Relaxed surfaces of CHf2 (R-3m)

Miller indices refer to the conventional cell with roughly a = 3.2 Å, c = 15.7 Å. A slab's termination, or an adsorbate's site, needn't be the most stable one. Unless it was free, the lattice is the bulk crystal's, which may come from another functional.

A (0001) slab (3 C and 6 Hf atoms), relaxed in r2SCAN+D4:
9
Lattice="3.2817 0 0 -1.6409 2.8421 0 0 0 27.9383" pbc="T T F"
Hf 0 0 7.506
C 0 1.895 8.714
Hf 1.641 0.947 9.987
Hf 0 1.895 12.732
C 1.641 0.947 13.969
Hf 0 0 15.206
Hf 1.641 0.947 17.951
C 0 0 19.224
Hf 0 1.895 20.433

A (10-14) slab (7 C and 14 Hf atoms), relaxed in r2SCAN+D4:
21
Lattice="3.2817 0 0 0 6.4589 0 0 0 28.8899" pbc="T T F"
C 1.641 4.851 7.48
Hf 0 6.372 7.636
Hf 0 3.324 7.693
Hf 1.641 4.873 9.821
C 0 0.005 9.856
Hf 1.641 1.551 9.86
Hf 0 0.11 12.105
C 1.641 1.679 12.131
Hf 0 3.24 12.195
Hf 1.641 1.774 14.408
C 0 3.335 14.445
Hf 1.641 4.896 14.482
Hf 0 3.43 16.695
Hf 0 0.101 16.785
C 1.641 4.99 16.759
C 0 0.205 19.034
Hf 1.641 5.119 19.03
Hf 1.641 1.797 19.069
Hf 0 3.346 21.197
Hf 0 0.298 21.254
C 1.641 1.819 21.41

A (10-11) slab (6 C and 12 Hf atoms), relaxed in r2SCAN+D4:
18
Lattice="3.2817 0 0 -1.6409 5.3155 0 0 0 30.4056" pbc="T T F"
Hf 0 4.045 7.642
C 0 0.092 8.125
Hf 1.641 1.427 8.935
Hf 1.641 4.431 10.277
C 1.641 0.521 11.01
Hf 0 1.882 11.719
Hf 0 4.939 13.074
C 0 1.009 13.81
Hf 1.641 2.398 14.513
Hf 0 0.135 15.893
C 1.641 1.524 16.595
Hf 0 2.909 17.331
Hf 1.641 0.65 18.687
C 0 2.012 19.396
Hf 1.641 3.418 20.129
Hf 0 1.106 21.47
C 1.641 2.441 22.281
Hf 0 3.803 22.764

A (1 0 -1 10) slab (10 C and 20 Hf atoms), relaxed in r2SCAN+D4:
30
Lattice="3.2817 0 0 0 10.8215 0 0 0 28.6161" pbc="T T F"
Hf 0 5.656 7.582
C 1.641 4.251 8.102
Hf 0 2.926 8.921
Hf 1.641 8.121 8.857
C 0 6.744 9.498
Hf 1.641 5.28 10.195
Hf 0 10.686 10.255
C 1.641 9.237 10.802
Hf 0 7.804 11.496
Hf 1.641 2.297 11.616
C 0 0.855 12.261
Hf 1.641 10.251 12.868
Hf 0 4.784 13
C 1.641 3.352 13.628
Hf 0 1.918 14.251
Hf 1.641 7.285 14.365
C 0 5.851 14.988
Hf 1.641 4.419 15.616
Hf 0 9.773 15.748
C 1.641 8.348 16.355
Hf 0 6.906 17
Hf 1.641 1.398 17.121
C 0 10.787 17.814
Hf 0 3.923 18.422
Hf 1.641 9.338 18.361
C 1.641 2.459 19.118
Hf 1.641 6.277 19.695
Hf 0 1.082 19.759
C 0 4.952 20.514
Hf 1.641 3.546 21.034

A (10-17) slab (9 C and 18 Hf atoms), relaxed in r2SCAN+D4:
27
Lattice="3.2817 0 0 -1.6409 8.4459 0 0 0 29.8522" pbc="T T F"
Hf 0 7.253 7.57
C 1.641 5.778 7.846
Hf 0 4.335 8.446
Hf 0 1.058 9.266
C 0 8.012 9.624
Hf 1.641 6.458 10.083
Hf 1.641 3.271 11.009
C 0 1.747 11.411
Hf 1.641 0.239 11.794
Hf 0 5.504 12.79
C 1.641 3.99 13.161
Hf 0 2.475 13.554
Hf 1.641 7.727 14.537
C 0 6.214 14.926
Hf 1.641 4.702 15.316
Hf 1.641 1.508 16.298
C 1.641 8.439 16.691
Hf 0 6.925 17.062
Hf 0 3.744 18.058
C 1.641 2.236 18.441
Hf 0 0.712 18.843
Hf 1.641 5.971 19.769
C 0 4.416 20.228
Hf 1.641 2.925 20.586
Hf 0 8.094 21.407
C 1.641 6.65 22.007
Hf 0 5.176 22.282

A (20-25) slab (10 C and 20 Hf atoms), relaxed in r2SCAN+D4:
30
Lattice="3.2817 0 0 -1.6409 11.4833 0 0 0 27.3546" pbc="T T F"
Hf 0 3.837 7.607
C 1.641 5.296 7.739
Hf 0 6.76 8.277
Hf 0 9.986 9.006
C 0 0.016 9.089
Hf 1.641 1.5 9.478
Hf 1.641 4.783 10.046
C 0 6.319 10.457
Hf 1.641 7.836 10.778
Hf 1.641 11.122 11.404
C 1.641 1.198 11.731
Hf 0 2.686 12.077
Hf 0 5.965 12.655
C 1.641 7.493 13.031
Hf 0 9.011 13.396
Hf 1.641 0.834 13.959
C 0 2.351 14.324
Hf 1.641 3.879 14.7
Hf 1.641 7.159 15.277
C 0 8.647 15.623
Hf 1.641 10.206 15.951
Hf 0 2.009 16.577
C 1.641 3.526 16.897
Hf 0 5.062 17.309
Hf 0 8.345 17.877
C 1.641 9.828 18.265
Hf 0 11.342 18.348
Hf 1.641 3.085 19.077
C 0 4.549 19.616
Hf 1.641 6.008 19.748

A (21-37) slab (11 C and 22 Hf atoms), relaxed in r2SCAN+D4:
33
Lattice="7.2448 0 0 -2.0418 6.9511 0 0 0 25.112" pbc="T T F"
Hf 6.585 0.699 7.624
C -0.547 2.797 7.802
Hf -0.599 4.971 8.059
Hf 1.473 2.774 8.578
C 1.514 5.032 8.633
Hf 3.536 0.251 8.992
Hf 3.612 5.032 9.431
C 5.705 0.356 9.578
Hf 5.843 2.608 9.868
Hf 0.651 0.272 10.373
C 0.74 2.546 10.652
Hf 0.837 4.818 10.877
Hf 2.879 2.505 11.38
C 2.995 4.75 11.583
Hf 5.116 0.057 11.77
Hf 5.108 4.705 12.351
C 0 0 12.556
Hf 0.095 2.246 12.761
Hf 0.087 6.894 13.342
C 2.208 2.202 13.529
Hf 2.324 4.446 13.732
Hf 4.366 2.133 14.235
C 4.463 4.405 14.46
Hf 4.552 6.679 14.739
Hf -0.64 4.343 15.244
C -0.502 6.595 15.534
Hf 1.591 1.919 15.681
Hf 1.667 6.7 16.12
C 3.689 1.919 16.479
Hf 3.73 4.177 16.534
Hf 5.802 1.98 17.053
C 5.75 4.154 17.31
Hf -1.382 6.252 17.488

A (0 1 -1 11) slab (10 C and 20 Hf atoms), relaxed in r2SCAN+D4 with the first 11 atoms held:
30
Lattice="3.2817 0 0 1.6409 11.6599 0 0 0 28.2634" pbc="T T F"
Hf 3.282 10.328 11.839
Hf 1.641 3.29 12.6
C 1.641 5.539 12.857
Hf 1.641 7.788 13.114
Hf 3.282 0.75 13.875
C 3.282 2.999 14.132
Hf 3.282 5.248 14.389
Hf 3.282 9.87 15.149
C 1.641 0.459 15.407
Hf 1.641 2.708 15.664
Hf 1.641 7.33 16.424
Hf 3.282 1.681 7.547
C 3.282 3.684 7.89
Hf 3.282 10.875 8.776
C 1.641 1.451 9.033
Hf 1.641 3.826 9.14
Hf 1.641 8.317 10.044
C 1.641 10.571 10.277
Hf 3.282 1.172 10.602
Hf 3.282 5.808 11.338
C 3.282 8.062 11.543
C 1.641 9.593 16.74
Hf 3.282 0.199 16.942
Hf 3.282 4.787 17.634
C 3.282 7.073 17.99
Hf 3.282 9.323 18.224
Hf 1.641 2.252 19.003
C 1.641 4.49 19.138
Hf 1.641 6.688 19.479
Hf 3.282 4.189 20.598

A (10-10) slab (22 C and 44 Hf atoms), relaxed in r2SCAN+D4:
66
Lattice="6.5635 0 0 0 15.6913 0 0 0 25.4209" pbc="T T F"
Hf 3.282 3.988 7.735
Hf 0 4.054 7.662
C 3.281 0.238 7.756
Hf 1.585 1.273 8.402
Hf 4.977 1.273 8.401
C 1.652 5.329 8.39
C 4.912 5.329 8.388
Hf 1.64 9.326 8.616
Hf 4.924 9.333 8.615
C 0.001 10.59 9.333
C 3.281 10.581 9.339
Hf 0 6.504 9.399
Hf 3.282 6.497 9.389
Hf 6.563 14.546 9.41
Hf 3.282 14.565 9.371
C 1.638 0.074 10.308
C 4.925 0.076 10.309
Hf 1.642 3.99 10.322
Hf 4.922 3.989 10.321
Hf 1.64 11.732 10.388
Hf 4.923 11.733 10.386
Hf 0.001 1.259 11.32
C 0 5.26 11.292
C 3.281 5.264 11.299
Hf 3.285 9.227 11.282
Hf 6.561 9.226 11.277
Hf 3.28 1.26 11.35
Hf 1.64 6.458 12.249
Hf 4.923 6.455 12.245
C 1.641 10.476 12.248
Hf 1.629 14.472 12.195
Hf 4.934 14.471 12.193
C 4.922 10.491 12.255
Hf 0.001 4.003 13.172
Hf 3.281 4.006 13.176
Hf 0.012 11.68 13.225
Hf 3.27 11.682 13.228
C -0.001 15.676 13.172
C 3.282 15.661 13.166
Hf 1.644 1.235 14.143
Hf 4.919 1.234 14.139
C 1.64 5.201 14.129
C 4.923 5.197 14.122
Hf 1.64 9.202 14.101
Hf 4.925 9.201 14.071
Hf 0 14.42 15.033
Hf 3.281 14.419 15.035
Hf 3.282 6.472 15.1
Hf 6.562 6.471 15.099
C 0.003 10.387 15.113
C 3.28 10.385 15.112
Hf 1.641 3.956 16.022
Hf 4.922 3.964 16.032
Hf 1.642 11.606 16.011
Hf 4.923 11.587 16.05
C 1.639 15.562 16.088
C 4.924 15.571 16.082
Hf 0.001 1.135 16.805
Hf 3.281 1.128 16.806
C 3.292 5.131 17.033
C 6.552 5.131 17.031
Hf 0.056 9.188 17.019
Hf 3.228 9.188 17.02
Hf 4.922 6.473 17.685
C 4.924 10.223 17.665
Hf 1.64 6.407 17.759

A (13-41) slab (14 C and 28 Hf atoms), relaxed in r2SCAN+D4:
42
Lattice="7.2448 0 0 -0.9313 8.5533 0 0 0 26.4083" pbc="T T F"
Hf 2.822 2.705 7.788
C 4.875 2.323 8.214
Hf 0.679 4.986 8.409
Hf 6.963 1.989 8.662
C 2.79 4.578 8.832
Hf 5.79 7.333 9.113
Hf 4.898 4.12 9.495
C 0.605 6.817 9.615
Hf 4.331 1.052 9.939
Hf 2.701 6.313 10.246
C 6.541 0.6 10.365
Hf 2.117 3.258 10.691
Hf 1.409 0.079 11.016
C 4.295 2.846 11.273
Hf -0.104 5.575 11.444
Hf 6.408 2.333 11.865
C 2.047 5.115 12.027
Hf 4.942 7.861 12.172
Hf 4.164 4.613 12.625
C -0.172 7.396 12.795
Hf 3.627 1.571 13.021
Hf 1.943 6.901 13.388
C 5.742 1.076 13.613
Hf 1.406 3.859 13.784
Hf 0.628 0.611 14.236
C 3.523 3.357 14.381
Hf 6.407 6.139 14.544
Hf 5.674 2.897 14.964
C 1.275 5.626 15.135
Hf 4.161 8.394 15.393
Hf 3.453 5.215 15.717
C 6.274 7.872 16.044
Hf 2.869 2.159 16.162
Hf 1.24 7.42 16.469
C 4.965 1.656 16.794
Hf 0.672 4.353 16.913
Hf 7.025 1.14 17.295
C 2.78 3.894 17.576
Hf 5.852 6.483 17.746
Hf 4.892 3.486 17.999
C 0.695 6.149 18.194
Hf 2.748 5.768 18.62

A (31-42) slab (14 C and 28 Hf atoms), relaxed in r2SCAN+D4:
42
Lattice="5.563 0 0 1.6911 11.181 0 0 0 25.9939" pbc="T T F"
Hf 3.84 1.258 7.727
C 0.068 0.105 8.003
Hf 3.374 9.932 8.267
Hf 2.891 4.301 8.401
C 4.66 3.056 8.649
Hf 0.891 1.782 9.148
Hf 1.898 7.327 9.098
C 3.681 6.079 9.392
Hf 5.469 4.769 9.877
Hf 6.371 10.443 9.87
C 2.675 9.117 10.187
Hf 4.488 7.8 10.624
Hf 3.742 2.271 10.671
C 5.586 0.968 11.061
Hf 2.782 5.301 11.41
Hf 3.497 10.83 11.455
C 4.616 4.017 11.826
Hf 0.835 2.692 12.243
Hf 1.829 8.335 12.166
C 3.636 7.043 12.594
Hf 4.728 0.184 12.985
Hf 5.43 5.741 13.009
C 2.65 10.064 13.4
Hf 3.76 3.233 13.751
Hf 4.458 8.771 13.828
C 5.542 1.909 14.168
Hf 2.789 6.277 14.539
Hf 1.813 0.624 14.584
C 4.572 4.957 14.933
Hf 0.853 3.655 15.322
Hf 1.798 9.307 15.37
C 3.612 7.99 15.807
Hf 4.689 1.157 16.117
Hf 5.478 6.664 16.124
C 2.606 11.028 16.602
Hf 3.704 4.144 16.846
Hf 4.388 9.78 16.896
C 5.498 2.87 17.345
Hf 1.704 1.624 17.593
Hf 2.913 7.174 17.726
C 4.527 5.82 17.991
Hf 0.755 4.668 18.267

A (01-18) slab (20 C and 40 Hf atoms), relaxed in r2SCAN+D4:
60
Lattice="6.5635 0 0 0 9.2085 0 0 0 31.1429" pbc="T T F"
Hf 0 6.878 7.663
Hf 3.282 6.89 7.675
C 0 8.951 7.684
Hf 1.635 9.165 8.99
Hf 4.929 9.165 8.99
C 1.638 6.874 9.13
C 4.925 6.874 9.13
Hf 1.657 4.596 9.166
Hf 4.907 4.596 9.166
C 0 4.485 10.672
C 3.282 4.51 10.704
Hf 0 6.753 10.723
Hf 3.282 6.808 10.695
Hf 0 2.243 10.8
Hf 3.282 2.256 10.805
Hf 1.631 4.47 12.283
Hf 4.932 4.47 12.283
C 1.641 2.202 12.357
C 4.923 2.202 12.357
Hf 1.64 9.141 12.389
Hf 4.924 9.141 12.389
Hf 0 2.112 13.91
Hf 3.282 2.115 13.911
C 3.282 9.06 13.949
Hf 0 6.795 14.009
Hf 3.282 6.8 14.011
C 0 9.057 13.951
Hf 1.64 8.98 15.51
Hf 4.923 8.98 15.51
Hf 1.64 4.463 15.633
Hf 4.923 4.463 15.633
C 1.643 6.721 15.571
C 4.921 6.721 15.571
Hf 0 6.648 17.134
Hf 3.282 6.643 17.132
Hf 0 2.122 17.233
Hf 3.282 2.12 17.232
C 0 4.386 17.192
C 3.282 4.383 17.194
C 1.641 2.033 18.786
C 4.923 2.033 18.786
Hf 1.64 4.301 18.754
Hf 4.924 4.301 18.754
Hf 1.631 8.973 18.86
Hf 4.932 8.973 18.86
Hf 0 1.992 20.343
Hf 3.282 1.979 20.338
Hf 3.282 6.635 20.448
Hf 0 6.69 20.42
C 3.282 8.933 20.439
C 0 8.958 20.471
C 1.638 6.569 22.013
C 4.925 6.569 22.013
Hf 1.657 8.847 21.977
Hf 4.907 8.847 21.977
Hf 1.635 4.278 22.153
Hf 4.929 4.278 22.153
C 0 4.492 23.459
Hf 0 6.565 23.48
Hf 3.282 6.553 23.468

A (10-10) slab (11 C and 22 Hf atoms), relaxed in r2SCAN+D4 with the first 15 atoms held:
33
Lattice="3.2817 0 0 0 15.6913 0 0 0 26.3683" pbc="T T F"
Hf 0 1.239 11.289
C 0 5.23 11.289
Hf 0 9.222 11.289
Hf 1.641 6.469 12.237
C 1.641 10.461 12.237
Hf 1.641 14.453 12.237
C 0 0 13.184
Hf 0 3.992 13.184
Hf 0 11.7 13.184
Hf 1.641 1.239 14.131
C 1.641 5.23 14.131
Hf 1.641 9.222 14.131
Hf 0 6.469 15.079
C 0 10.461 15.079
Hf 0 14.453 15.079
Hf 0 3.746 7.905
C 1.641 5.085 8.378
Hf 1.641 9.202 8.646
Hf 0 6.37 9.339
C 0 10.492 9.326
Hf 0 14.5 9.531
C 1.641 0.035 10.272
Hf 1.641 11.69 10.327
Hf 1.641 3.943 10.423
Hf 1.641 11.748 15.945
Hf 1.641 4.001 16.041
C 1.641 15.656 16.097
Hf 0 1.192 16.838
C 0 5.2 17.043
Hf 0 9.322 17.029
Hf 1.641 6.49 17.723
C 1.641 10.606 17.991
Hf 0 11.945 18.463

A (1 1 -2 18) slab (14 C and 28 Hf atoms), relaxed in r2SCAN+D4:
42
Lattice="5.6841 0 0 1.8947 11.1483 0 0 0 27.1958" pbc="T T F"
Hf 5.843 1.779 7.658
Hf 2.789 0.349 8.34
C 1.896 2.326 8.676
Hf 1.868 10.163 9.039
C 4.714 1.05 9.361
Hf 3.669 3.018 9.675
Hf 4.747 8.664 9.812
C 3.777 10.673 10.149
Hf 0.937 1.586 10.542
Hf 1.899 7.196 10.566
C 6.625 9.215 10.874
Hf 3.793 0.129 11.259
Hf 4.717 5.741 11.377
C 3.782 7.791 11.63
Hf 2.822 9.83 12.006
Hf 1.905 4.318 12.116
C 6.632 6.342 12.39
Hf 5.683 8.377 12.771
Hf 4.717 2.88 12.875
C 3.786 4.923 13.229
Hf 2.828 6.956 13.527
Hf 1.908 1.411 13.669
C 0.951 3.444 13.967
Hf 5.704 5.487 14.321
Hf 6.632 11.138 14.425
C 3.789 2.024 14.806
Hf 2.832 4.048 15.08
Hf 3.809 9.685 15.19
C 0.955 0.576 15.566
Hf 5.704 2.626 15.819
Hf 6.628 8.238 15.937
C 5.69 10.3 16.321
Hf 2.838 1.17 16.63
Hf 3.8 6.781 16.654
C 2.855 8.842 17.047
Hf 1.885 10.851 17.384
Hf 1.068 5.348 17.521
C 5.706 7.316 17.835
Hf 4.763 9.352 18.157
C 2.84 6.041 18.52
Hf 1.948 8.017 18.856
Hf 4.577 6.587 19.538

A (12-32) slab (10 C and 20 Hf atoms), relaxed in r2SCAN+D4:
30
Lattice="6.4589 0 0 -1.4566 7.0968 0 0 0 25.624" pbc="T T F"
Hf 3.313 2.262 7.756
C 3.342 4.366 8.146
Hf 3.272 6.495 8.596
Hf 0.067 6.869 8.558
C 1.652 1.888 9.047
Hf 1.776 4.061 9.649
Hf 4.888 4.107 9.695
C 4.97 6.356 10.067
Hf 0.089 1.448 10.642
Hf 3.249 1.503 10.724
C 3.316 3.734 11.25
Hf 0.098 6.015 11.721
Hf 3.467 5.931 11.762
C 1.629 1.111 12.274
Hf 1.773 3.296 12.807
Hf 4.897 3.384 12.817
C 5.041 5.569 13.35
Hf 0.113 0.665 13.903
Hf 3.203 0.749 13.862
C 3.354 2.946 14.374
Hf 3.421 5.178 14.9
Hf 0.122 5.232 14.982
C 1.699 0.324 15.557
Hf 1.782 2.574 15.929
Hf 4.894 2.62 15.975
C 5.017 4.792 16.577
Hf 3.398 0.185 17.028
Hf -1.312 6.908 17.066
C 3.328 2.314 17.478
Hf 3.357 4.419 17.869

A (02-21) slab (20 C and 40 Hf atoms), relaxed in r2SCAN+D4:
60
Lattice="6.5635 0 0 -1.6409 10.5036 0 0 0 29.1524" pbc="T T F"
C 0.001 0.203 7.798
Hf 3.28 3.995 8.018
Hf -0.001 3.915 8.093
Hf 1.707 1.163 8.522
Hf 4.857 1.163 8.52
C 1.627 5.198 8.854
C 4.933 5.189 8.859
Hf 1.643 9.16 9.324
Hf 4.921 9.19 9.277
Hf -0.003 6.266 9.964
Hf 3.282 6.274 9.972
C 0.002 10.301 10.317
C 3.281 10.304 10.319
Hf 1.639 3.702 10.681
Hf 4.923 3.701 10.684
Hf 0.001 0.909 11.438
Hf 3.282 0.91 11.403
C 0 4.884 11.761
C 3.281 4.883 11.754
Hf 0.013 8.856 12.072
Hf 3.27 8.857 12.071
Hf 1.64 6.008 12.784
Hf 4.923 6.009 12.785
C 1.642 9.99 13.169
C 4.922 9.97 13.163
Hf 0 3.474 13.51
Hf 3.281 3.473 13.508
Hf 1.635 0.633 14.209
Hf 4.928 0.627 14.215
C 1.642 4.611 14.577
C 4.921 4.611 14.576
Hf 1.635 8.595 14.937
Hf 4.929 8.589 14.943
Hf 0 5.748 15.643
Hf 3.282 5.749 15.645
C 3.281 9.735 15.983
C 0.001 9.756 15.989
Hf 1.64 3.213 16.367
Hf 4.924 3.214 16.368
Hf -0.013 0.366 17.08
Hf 3.293 0.365 17.081
C 0 4.338 17.391
C 3.283 4.339 17.398
Hf -0.001 8.313 17.715
Hf 3.282 8.312 17.749
Hf 1.641 5.521 18.468
Hf 4.924 5.519 18.471
C 1.642 9.422 18.834
C 4.921 9.424 18.836
Hf 3.282 2.948 19.181
Hf 0.003 2.956 19.188
Hf 4.92 0.062 19.828
Hf 1.643 0.032 19.876
C 1.631 4.033 20.294
C 4.936 4.024 20.299
Hf 1.706 8.059 20.633
Hf 4.857 8.059 20.63
Hf 3.283 5.227 21.134
Hf 0.001 5.307 21.059
C -0.001 9.019 21.354

A (0 1 -1 11) slab (10 C and 20 Hf atoms), relaxed in r2SCAN+D4:
30
Lattice="3.2817 0 0 1.6409 11.6599 0 0 0 29.5383" pbc="T T F"
Hf 3.282 1.424 7.559
Hf 3.282 10.825 8.731
C 1.641 1.478 8.982
Hf 1.641 8.342 10.054
C 1.641 10.561 10.295
Hf 3.282 1.181 10.53
Hf 3.282 5.793 11.326
C 3.282 8.048 11.558
Hf 3.282 10.325 11.819
Hf 1.641 3.277 12.634
C 1.641 5.529 12.82
Hf 1.641 7.783 13.123
Hf 3.282 0.765 13.849
C 3.282 3.015 14.168
Hf 3.282 5.265 14.401
Hf 3.282 9.853 15.137
C 1.641 0.444 15.37
Hf 1.641 2.694 15.689
Hf 1.641 7.335 16.416
C 1.641 9.589 16.718
Hf 3.282 0.182 16.904
Hf 3.282 4.794 17.719
C 3.282 7.07 17.98
Hf 3.282 9.325 18.212
Hf 1.641 2.277 19.008
C 1.641 4.557 19.243
Hf 1.641 6.777 19.484
C 3.282 1.98 20.556
Hf 3.282 4.293 20.807
Hf 1.641 2.035 21.979

A (1 1 -2 18) slab (14 C and 28 Hf atoms), relaxed in r2SCAN+D4:
42
Lattice="5.6841 0 0 1.8947 11.1483 0 0 0 25.6561" pbc="T T F"
Hf 5.697 1.93 7.605
C 4.903 3.919 7.947
Hf 2.77 0.429 8.311
Hf 3.971 5.792 8.254
C 1.831 2.4 8.631
Hf 1.887 10.147 8.984
Hf 0.975 4.432 9.118
C 4.69 1.014 9.32
Hf 3.703 3.083 9.659
Hf 4.719 8.633 9.803
C 3.77 10.686 10.093
Hf 0.911 1.578 10.548
Hf 1.938 7.189 10.508
C 6.631 9.223 10.809
Hf 3.775 0.12 11.236
Hf 4.742 5.773 11.347
C 3.809 7.82 11.666
Hf 2.822 9.846 11.968
Hf 1.885 4.312 12.155
C 6.649 6.363 12.429
Hf 5.722 8.395 12.743
Hf 4.699 2.87 12.913
C 3.772 4.902 13.227
Hf 2.852 6.952 13.501
Hf 1.915 1.419 13.688
C 0.928 3.445 13.991
Hf 5.679 5.492 14.309
Hf 6.645 11.145 14.42
C 3.79 2.042 14.847
Hf 2.799 4.076 15.148
Hf 3.826 9.687 15.108
C 0.967 0.579 15.563
Hf 5.702 2.632 15.853
Hf 6.718 8.181 15.997
C 5.731 10.251 16.336
Hf 3.761 6.832 16.538
Hf 2.85 1.118 16.673
C 2.905 8.865 17.025
Hf 1.967 10.835 17.345
Hf 6.45 5.473 17.402
C 5.518 7.345 17.709
Hf 4.724 9.335 18.051

A (02-21) slab (10 C and 20 Hf atoms), relaxed in r2SCAN+D4 with the first 14 atoms held:
30
Lattice="3.2817 0 0 -1.6409 10.5036 0 0 0 29.8476" pbc="T T F"
Hf 0 8.843 11.746
Hf 1.641 6.016 12.441
C 1.641 9.991 12.801
Hf 0 3.463 13.161
Hf 1.641 0.636 13.856
C 1.641 4.611 14.216
Hf 1.641 8.586 14.576
Hf 0 5.759 15.271
C 0 9.735 15.631
Hf 1.641 3.206 15.991
Hf 0 0.379 16.687
C 0 4.355 17.047
Hf 0 8.33 17.407
Hf 1.641 5.503 18.102
Hf 0 3.558 7.976
C 1.641 4.878 8.495
Hf 1.641 8.989 9.096
Hf 0 6.12 9.525
C 0 10.203 9.887
Hf 1.641 3.645 10.484
Hf 0 0.854 10.965
C 0 4.916 11.432
C 1.641 9.43 18.415
Hf 0 2.988 18.883
Hf 1.641 0.197 19.364
C 1.641 4.143 19.961
Hf 1.641 8.225 20.323
Hf 0 5.357 20.752
C 0 9.468 21.353
Hf 0 0.284 21.871

A (01-15) slab (14 C and 28 Hf atoms), relaxed in r2SCAN+D4:
42
Lattice="6.5635 0 0 1.6409 7.0565 0 0 0 29.7461" pbc="T T F"
C 1.645 6.794 7.693
Hf 1.647 4.771 8.183
Hf 4.919 4.8 8.207
Hf 1.631 0.279 8.904
Hf 4.939 0.27 8.908
C 3.279 5.148 9.596
C 6.569 5.146 9.591
Hf 3.301 2.94 10.204
Hf 6.547 2.947 10.214
Hf 4.927 5.458 11.146
Hf 1.641 5.413 11.18
C 1.642 3.235 11.731
C 4.924 3.26 11.749
Hf 1.64 1.054 12.269
Hf 4.925 1.062 12.264
Hf 3.28 3.531 13.259
Hf 6.568 3.528 13.261
C 3.284 1.328 13.816
C 6.563 1.326 13.818
Hf 1.641 6.201 14.396
Hf 4.922 6.204 14.396
Hf 1.641 1.614 15.35
Hf 4.923 1.612 15.35
C 3.283 6.489 15.929
C 6.561 6.487 15.93
Hf 3.277 4.287 16.485
Hf 6.565 4.284 16.487
Hf 1.641 6.761 17.478
Hf 4.921 6.754 17.482
C 1.639 4.58 18.015
C 4.921 4.555 17.998
Hf 1.641 2.402 18.566
Hf 4.918 2.357 18.6
Hf 3.298 4.868 19.532
Hf 6.544 4.875 19.543
C 3.276 2.669 20.155
C 6.566 2.667 20.15
Hf 3.265 0.488 20.838
Hf 6.574 0.479 20.842
Hf 4.926 3.016 21.539
Hf 1.635 3.044 21.563
C 1.637 1.021 22.053

A (13-44) slab (28 C and 56 Hf atoms), relaxed in r2SCAN+D4:
84
Lattice="9.7758 0 0 -0.2787 12.9147 0 0 0 25.8192" pbc="T T F"
Hf 4.889 1.786 7.7
C 0.239 0.074 7.791
Hf 4.722 8.037 7.766
Hf 2.213 0.018 8.35
Hf 2.139 9.71 8.289
C 6.866 1.689 8.409
Hf 2.172 3.299 8.399
C 6.789 8.041 8.389
Hf 1.878 6.63 8.464
Hf 9.035 1.578 8.866
C 4.311 3.325 9.037
Hf 8.904 8.002 8.972
C 4.207 9.687 9.014
Hf 9.084 11.416 9.019
Hf 9.24 4.928 9.094
C 1.566 4.878 9.816
Hf 6.283 9.606 9.83
C 1.421 11.255 9.75
Hf 6.496 0.083 9.851
Hf 6.394 3.197 9.891
Hf 6.365 6.497 9.903
C 8.685 0.043 10.532
Hf 3.764 1.645 10.619
Hf 3.65 4.804 10.618
C 8.517 6.469 10.588
Hf 3.65 8.085 10.632
Hf 3.547 11.223 10.557
Hf 0.914 9.699 11.316
Hf 0.785 12.82 11.346
C 5.94 1.606 11.397
Hf 1.031 3.282 11.369
Hf 0.877 6.393 11.386
C 5.812 8.059 11.4
Hf 8.075 1.518 12.14
C 3.042 9.678 12.126
Hf 7.927 11.327 12.098
C 3.161 3.219 12.167
Hf 8.081 4.87 12.155
Hf 7.924 7.963 12.165
Hf 5.453 0.012 12.91
Hf 5.286 3.133 12.909
Hf 5.298 6.469 12.928
Hf 5.161 9.591 12.892
C 0.265 11.244 12.868
C 0.419 4.817 12.952
Hf 2.664 1.627 13.679
Hf 2.533 4.733 13.721
C 7.418 6.382 13.693
Hf 2.536 8.097 13.654
Hf 2.378 11.19 13.664
C 7.298 12.841 13.652
C 4.798 1.539 14.423
C 4.648 8.001 14.419
Hf -0.193 9.667 14.433
Hf 9.675 3.24 14.474
Hf 9.545 6.361 14.504
Hf 9.429 12.779 14.45
Hf 6.975 1.5 15.2
Hf 6.809 7.975 15.187
C 1.942 9.591 15.231
Hf 6.809 11.256 15.201
C 2.053 3.103 15.287
Hf 6.913 4.838 15.263
Hf 4.094 9.563 15.916
Hf 4.065 12.863 15.929
Hf 4.242 3.063 15.968
Hf 4.177 6.454 15.989
C 8.894 11.182 16.003
C 9.039 4.805 16.069
Hf 1.22 11.132 16.725
Hf 1.375 4.644 16.8
C 6.252 6.373 16.805
Hf 1.555 8.058 16.848
C 6.148 12.735 16.782
Hf 1.703 1.568 16.953
C 3.872 1.456 17.41
C 3.67 8.019 17.43
Hf 8.581 9.43 17.355
Hf 8.287 12.761 17.42
Hf 8.525 3.127 17.47
Hf 8.32 6.35 17.53
C 0.723 3.071 18.028
Hf 5.849 1.359 18.119
Hf 5.737 8.023 18.053

A (1 1 -2 12) slab (20 C and 40 Hf atoms), relaxed in r2SCAN+D4:
60
Lattice="5.6841 0 0 -1.8947 16.7853 0 0 0 25.2261" pbc="T T F"
Hf 2.86 6.436 7.674
Hf -0.829 14.571 7.662
C -1.582 16.506 7.716
Hf 1.991 0.606 8.462
C 4.702 7.221 8.477
C 0.975 15.318 8.539
Hf -0.114 5.17 8.567
Hf 3.725 9.183 8.671
Hf 1.908 13.251 8.69
Hf 2.858 16.165 9.4
Hf 2.767 3.888 9.514
C 1.799 5.91 9.489
Hf 0.843 7.966 9.516
C 3.799 14.094 9.531
Hf -0.91 12.051 9.713
Hf -0.038 2.53 10.503
C 4.688 4.583 10.48
Hf 3.714 6.686 10.555
C 0.994 12.837 10.619
Hf 0.024 14.909 10.602
Hf 1.978 10.802 10.748
Hf 2.787 1.24 11.493
C 1.836 3.321 11.494
Hf 0.892 5.378 11.484
Hf 2.875 13.688 11.594
Hf -0.897 9.573 11.742
C 3.848 11.645 11.744
C 4.688 2.006 12.471
Hf 3.75 4.065 12.464
Hf 3.716 16.716 12.567
Hf 0.073 12.415 12.66
Hf 1.934 8.281 12.762
C 0.996 10.339 12.755
C 1.837 0.7 13.482
Hf 0.897 2.772 13.484
Hf 0.914 15.442 13.633
Hf 4.792 6.968 13.742
C 3.848 9.025 13.732
Hf 2.897 11.105 13.733
Hf 3.706 1.544 14.478
Hf 3.765 14.222 14.624
C 2.796 16.293 14.607
Hf 1.97 5.659 14.671
C 0.996 7.762 14.746
Hf 0.038 9.816 14.723
Hf 0.91 0.294 15.513
Hf 4.841 4.38 15.71
C 3.885 6.435 15.737
Hf 2.917 8.457 15.712
C -0.01 15.037 15.695
Hf 0.932 12.966 15.826
Hf 1.882 15.879 16.536
Hf 1.959 3.162 16.555
C 0.983 5.125 16.749
Hf 0.114 7.175 16.659
C 2.814 13.813 16.687
Hf 3.693 11.739 16.764
C -0.313 12.625 17.51
Hf 2.824 5.909 17.552
Hf -1.066 14.56 17.564
